Relaxed crystal structures

SrLaH4 (P4/mmm), relaxed in r2SCAN:
{"group": "P4/mmm", "cell": {"a": 4.042, "c": 5.791}, "sites": [["Sr", "1a", 0, 0, 0], ["La", "1d", 0.5, 0.5, 0.5], ["H", "4i", 0, 0.5, 0.2602]]}

Sr2PdH5 (I4mm), relaxed in r2SCAN:
{"group": "I4mm", "cell": {"a": 3.751, "c": 14.722}, "sites": [["Pd", "2a", 0, 0, 0], ["Sr", "2a", 0, 0, 0.3484], ["Sr", "2a", 0, 0, 0.6465], ["H", "4b", 0, 0.5, 0.988], ["H", "4b", 0, 0.5, 0.2532], ["H", "2a", 0, 0, 0.1229]]}

SrPdH2 (P4/mmm), relaxed in r2SCAN:
{"group": "P4/mmm", "cell": {"a": 3.799, "c": 3.779}, "sites": [["Pd", "1a", 0, 0, 0], ["Sr", "1d", 0.5, 0.5, 0.5], ["H", "2f", 0, 0.5, 0]]}

SrPdH2 (P4/mbm), relaxed in r2SCAN:
{"group": "P4/mbm", "cell": {"a": 5.546, "c": 3.617}, "sites": [["Sr", "2b", 0, 0, 0.5], ["Pd", "2d", 0, 0.5, 0], ["H", "4g", 0.2215, 0.7215, 0]]}

Sr2RhH4 (I4/mmm), relaxed in r2SCAN:
{"group": "I4/mmm", "cell": {"a": 5.346, "c": 7.553}, "sites": [["Rh", "2a", 0, 0, 0], ["Sr", "4d", 0, 0.5, 0.25], ["H", "8h", 0.2229, 0.2229, 0]]}

Sr2CoH4 (I4/mmm), relaxed in r2SCAN:
{"group": "I4/mmm", "cell": {"a": 5.204, "c": 7.46}, "sites": [["Co", "2a", 0, 0, 0], ["Sr", "4d", 0, 0.5, 0.25], ["H", "8h", 0.2135, 0.2135, 0]]}

Sr2RhH2 (I4/mmm), relaxed in PBEsol:
{"group": "I4/mmm", "cell": {"a": 3.692, "c": 15.5}, "sites": [["Rh", "2a", 0, 0, 0], ["Sr", "4e", 0, 0, 0.3879], ["H", "4e", 0, 0, 0.1094]]}

SrGeH (Cmcm), relaxed in PBEsol:
{"group": "Cmcm", "cell": {"a": 4.43, "b": 12.961, "c": 4.067}, "sites": [["Sr", "4c", 0, 0.1577, 0.25], ["Ge", "4c", 0, 0.4466, 0.25], ["H", "4c", 0, 0.7438, 0.25]]}

Sr2RhH2 (I4/mmm), relaxed in PBEsol:
{"group": "I4/mmm", "cell": {"a": 5.182, "c": 7.4}, "sites": [["Sr", "4d", 0, 0.5, 0.25], ["Rh", "2a", 0, 0, 0], ["H", "4e", 0, 0, 0.2278]]}

SrCuH3 (Pm-3m), relaxed in r2SCAN:
{"group": "Pm-3m", "cell": {"a": 3.741}, "sites": [["Sr", "1a", 0, 0, 0], ["Cu", "1b", 0.5, 0.5, 0.5], ["H", "3c", 0, 0.5, 0.5]]}

Sr2RuH5 (I4mm), relaxed in r2SCAN:
{"group": "I4mm", "cell": {"a": 5.406, "c": 7.513}, "sites": [["Ru", "2a", 0, 0, 0], ["Sr", "4b", 0, 0.5, 0.2464], ["H", "8c", 0.2252, 0.2252, 0.9949], ["H", "2a", 0, 0, 0.2248]]}
